Relaxed structures: Fr2AgBiI6

In Fr2AgBiI6, one Bi atom in 4 was replaced by Ge, Sn or Pb. All runs used one cell of 40 atoms, in which the atoms and the lattice relaxed.

Fr2AgBiI6 (Fm-3m), relaxed in r2SCAN (our DFT code):
{"group": "Fm-3m", "cell": {"a": 12.174}, "sites": [["Ag", "4a", 0, 0, 0], ["Bi", "4b", 0, 0, 0.5], ["Fr", "8c", 0.25, 0.25, 0.25], ["I", "24e", 0, 0, 0.247]]}

Fr2AgBiI6 (Fm-3m), relaxed in PBEsol (our DFT code):
{"group": "Fm-3m", "cell": {"a": 11.952}, "sites": [["Ag", "4a", 0, 0, 0], ["Bi", "4b", 0, 0, 0.5], ["Fr", "8c", 0.25, 0.25, 0.25], ["I", "24e", 0, 0, 0.2449]]}

Fr2AgBiI6 (Fm-3m), relaxed in HSE06 (VASP):
{"group": "Fm-3m", "cell": {"a": 12.188}, "sites": [["Ag", "4a", 0, 0, 0], ["Bi", "4b", 0, 0, 0.5], ["Fr", "8c", 0.25, 0.25, 0.25], ["I", "24e", 0, 0, 0.248]]}

Ge substituting for Bi in Fr2AgBiI6 (Fm-3m), 1 in 4, relaxed in r2SCAN (our DFT code):
{"group": "Pm-3m", "cell": {"a": 12.073}, "sites": [["Ag", "1a", 0, 0, 0], ["Ag", "3c", 0, 0.5, 0.5], ["Bi", "3d", 0, 0, 0.5], ["Fr", "8g", 0.2529, 0.2529, 0.2529], ["Ge", "1b", 0.5, 0.5, 0.5], ["I", "6e", 0, 0, 0.2466], ["I", "6f", 0.2546, 0.5, 0.5], ["I", "12h", 0, 0.2543, 0.5]]}

Ge substituting for Bi in Fr2AgBiI6 (Fm-3m), 1 in 4, relaxed in PBEsol (our DFT code):
{"group": "Pm-3m", "cell": {"a": 11.851}, "sites": [["Ag", "1a", 0, 0, 0], ["Ag", "3c", 0, 0.5, 0.5], ["Bi", "3d", 0, 0, 0.5], ["Fr", "8g", 0.2522, 0.2522, 0.2522], ["Ge", "1b", 0.5, 0.5, 0.5], ["I", "6e", 0, 0, 0.2443], ["I", "6f", 0.2528, 0.5, 0.5], ["I", "12h", 0, 0.2561, 0.5]]}

Ge substituting for Bi in Fr2AgBiI6 (Fm-3m), 1 in 4, relaxed in HSE06 (VASP):
{"group": "Pm-3m", "cell": {"a": 12.084}, "sites": [["Ag", "1a", 0, 0, 0], ["Ag", "3c", 0, 0.5, 0.5], ["Bi", "3d", 0, 0, 0.5], ["Fr", "8g", 0.2532, 0.2532, 0.2532], ["Ge", "1b", 0.5, 0.5, 0.5], ["I", "6e", 0, 0, 0.2476], ["I", "6f", 0.257, 0.5, 0.5], ["I", "12h", 0, 0.2535, 0.5]]}

Sn substituting for Bi in Fr2AgBiI6 (Fm-3m), 1 in 4, relaxed in r2SCAN (our DFT code):
{"group": "Pm-3m", "cell": {"a": 12.124}, "sites": [["Ag", "1a", 0, 0, 0], ["Ag", "3c", 0, 0.5, 0.5], ["Bi", "3d", 0, 0, 0.5], ["Fr", "8g", 0.2508, 0.2508, 0.2508], ["I", "6e", 0, 0, 0.2467], ["I", "6f", 0.2475, 0.5, 0.5], ["I", "12h", 0, 0.2534, 0.5], ["Sn", "1b", 0.5, 0.5, 0.5]]}

Sn substituting for Bi in Fr2AgBiI6 (Fm-3m), 1 in 4, relaxed in PBEsol (our DFT code):
{"group": "Pm-3m", "cell": {"a": 11.91}, "sites": [["Ag", "1a", 0, 0, 0], ["Ag", "3c", 0, 0.5, 0.5], ["Bi", "3d", 0, 0, 0.5], ["Fr", "8g", 0.2507, 0.2507, 0.2507], ["I", "6e", 0, 0, 0.2447], ["I", "6f", 0.2453, 0.5, 0.5], ["I", "12h", 0, 0.2554, 0.5], ["Sn", "1b", 0.5, 0.5, 0.5]]}

Sn substituting for Bi in Fr2AgBiI6 (Fm-3m), 1 in 4, relaxed in HSE06 (VASP):
{"group": "Pm-3m", "cell": {"a": 12.138}, "sites": [["Ag", "1a", 0, 0, 0], ["Ag", "3c", 0, 0.5, 0.5], ["Bi", "3d", 0, 0, 0.5], ["Fr", "8g", 0.2509, 0.2509, 0.2509], ["I", "6e", 0, 0, 0.2477], ["I", "6f", 0.2491, 0.5, 0.5], ["I", "12h", 0, 0.2524, 0.5], ["Sn", "1b", 0.5, 0.5, 0.5]]}

Pb substituting for Bi in Fr2AgBiI6 (Fm-3m), 1 in 4, relaxed in r2SCAN (our DFT code):
{"group": "Pm-3m", "cell": {"a": 12.16}, "sites": [["Ag", "1a", 0, 0, 0], ["Ag", "3c", 0, 0.5, 0.5], ["Bi", "3d", 0, 0, 0.5], ["Fr", "8g", 0.2506, 0.2506, 0.2506], ["I", "6e", 0, 0, 0.2471], ["I", "6f", 0.2406, 0.5, 0.5], ["I", "12h", 0, 0.2523, 0.5], ["Pb", "1b", 0.5, 0.5, 0.5]]}

Pb substituting for Bi in Fr2AgBiI6 (Fm-3m), 1 in 4, relaxed in PBEsol (our DFT code):
{"group": "Pm-3m", "cell": {"a": 11.942}, "sites": [["Ag", "1a", 0, 0, 0], ["Ag", "3c", 0, 0.5, 0.5], ["Bi", "3d", 0, 0, 0.5], ["Fr", "8g", 0.2504, 0.2504, 0.2504], ["I", "6e", 0, 0, 0.2448], ["I", "6f", 0.2398, 0.5, 0.5], ["I", "12h", 0, 0.2548, 0.5], ["Pb", "1b", 0.5, 0.5, 0.5]]}

Pb substituting for Bi in Fr2AgBiI6 (Fm-3m), 1 in 4, relaxed in HSE06 (VASP):
{"group": "Pm-3m", "cell": {"a": 12.172}, "sites": [["Ag", "1a", 0, 0, 0], ["Ag", "3c", 0, 0.5, 0.5], ["Bi", "3d", 0, 0, 0.5], ["Fr", "8g", 0.2506, 0.2506, 0.2506], ["I", "6e", 0, 0, 0.2479], ["I", "6f", 0.2414, 0.5, 0.5], ["I", "12h", 0, 0.2511, 0.5], ["Pb", "1b", 0.5, 0.5, 0.5]]}
